Relaxed crystal structures

MgFeV2O7 (Cc), relaxed in r2SCAN+U:
{"group": "Cc", "cell": {"a": 7.545, "b": 8.33, "c": 10.152, "beta": 111.49}, "sites": [["Fe", "4a", 0.952, 0.3222, 0.5196], ["Mg", "4a", 0.0543, 0.6765, 0.4808], ["V", "4a", 0.1979, 0.0116, 0.2088], ["V", "4a", 0.803, 0.9908, 0.7938], ["O", "4a", 0, 0.0735, 0.2494], ["O", "4a", 0.3898, 0.9881, 0.3656], ["O", "4a", 0.6118, 0.0178, 0.6398], ["O", "4a", 0.2423, 0.1546, 0.105], ["O", "4a", 0.7535, 0.8472, 0.8954], ["O", "4a", 0.1449, 0.839, 0.1198], ["O", "4a", 0.8587, 0.1611, 0.8838]]}

FeV2O6 (C2/c), relaxed in r2SCAN+U:
{"group": "I2/a", "cell": {"a": 9.774, "b": 5.196, "c": 11.695, "beta": 83.07}, "sites": [["Fe", "4e", 0.25, 0.8822, 0], ["V", "8f", 0.0078, 0.2805, 0.1668], ["O", "8f", 0.9466, 0.0967, 0.2904], ["O", "8f", 0.1455, 0.133, 0.1037], ["O", "8f", 0.8858, 0.2907, 0.0789]]}

MgV2O6 (C2/c), relaxed in r2SCAN+U:
{"group": "I2/a", "cell": {"a": 9.31, "b": 5.243, "c": 11.668, "beta": 87.29}, "sites": [["Mg", "4e", 0.25, 0.931, 0], ["V", "8f", 0.0179, 0.2903, 0.1677], ["O", "8f", 0.9541, 0.1128, 0.2888], ["O", "8f", 0.1702, 0.1616, 0.1184], ["O", "8f", 0.8977, 0.2726, 0.0682]]}

FeV2O6 (C2/c), relaxed in r2SCAN+U:
{"group": "C2/c", "cell": {"a": 12.5, "b": 8.9, "c": 10.022, "beta": 116.11}, "sites": [["Fe", "4e", 0, 0.0696, 0.25], ["Fe", "4d", 0.25, 0.25, 0.5], ["V", "8f", 0.0102, 0.2617, 0.9639], ["V", "8f", 0.2026, 0.4979, 0.2023], ["O", "8f", 0.0908, 0.6284, 0.1872], ["O", "8f", 0.2492, 0.4092, 0.3619], ["O", "8f", 0.3133, 0.5922, 0.1879], ["O", "8f", 0.1443, 0.3667, 0.055], ["O", "8f", 0.9496, 0.2384, 0.083], ["O", "8f", 0.0331, 0.1006, 0.9027]]}

MgFeV4O12 (C2/c), relaxed in r2SCAN+U:
{"group": "C2/c", "cell": {"a": 12.443, "b": 8.872, "c": 10.071, "beta": 116.47}, "sites": [["Mg", "4e", 0, 0.0715, 0.25], ["Fe", "4d", 0.25, 0.25, 0.5], ["V", "8f", 0.0104, 0.2608, 0.9641], ["V", "8f", 0.2041, 0.4968, 0.2024], ["O", "8f", 0.0914, 0.6273, 0.186], ["O", "8f", 0.2494, 0.4084, 0.3616], ["O", "8f", 0.3161, 0.5913, 0.19], ["O", "8f", 0.1464, 0.3653, 0.0557], ["O", "8f", 0.9505, 0.2372, 0.0827], ["O", "8f", 0.0318, 0.0999, 0.9022]]}

FeV2O6 (C2/c), relaxed in r2SCANh:
{"group": "C2/c", "cell": {"a": 12.459, "b": 8.794, "c": 10.03, "beta": 116.24}, "sites": [["Fe", "4e", 0, 0.0723, 0.25], ["Fe", "4d", 0.25, 0.25, 0.5], ["V", "8f", 0.009, 0.2597, 0.9628], ["V", "8f", 0.2033, 0.4961, 0.2021], ["O", "8f", 0.0924, 0.6296, 0.1869], ["O", "8f", 0.2478, 0.4068, 0.361], ["O", "8f", 0.3153, 0.5888, 0.189], ["O", "8f", 0.1434, 0.3657, 0.0545], ["O", "8f", 0.9497, 0.2347, 0.0823], ["O", "8f", 0.032, 0.0978, 0.902]]}

FeV2O6 (P21/c), relaxed in r2SCAN+U:
{"group": "P2_1/n", "cell": {"a": 12.508, "b": 8.877, "c": 10.058, "beta": 116.11}, "sites": [["Fe", "4e", 0.0013, 0.0712, 0.2508], ["Fe", "4e", 0.2508, 0.2492, 0.5005], ["V", "4e", 0.0098, 0.2607, 0.9622], ["V", "4e", 0.9903, 0.2611, 0.5349], ["V", "4e", 0.2016, 0.4956, 0.2017], ["V", "4e", 0.7967, 0.499, 0.2974], ["O", "4e", 0.089, 0.6254, 0.1863], ["O", "4e", 0.9072, 0.6323, 0.3126], ["O", "4e", 0.2485, 0.4084, 0.3615], ["O", "4e", 0.7517, 0.4098, 0.1387], ["O", "4e", 0.3117, 0.5905, 0.1868], ["O", "4e", 0.6852, 0.592, 0.3115], ["O", "4e", 0.1449, 0.3627, 0.0557], ["O", "4e", 0.8572, 0.3693, 0.4448], ["O", "4e", 0.9476, 0.2389, 0.0786], ["O", "4e", 0.0504, 0.2357, 0.4151], ["O", "4e", 0.03, 0.0981, 0.8993], ["O", "4e", 0.9644, 0.1009, 0.5932]]}
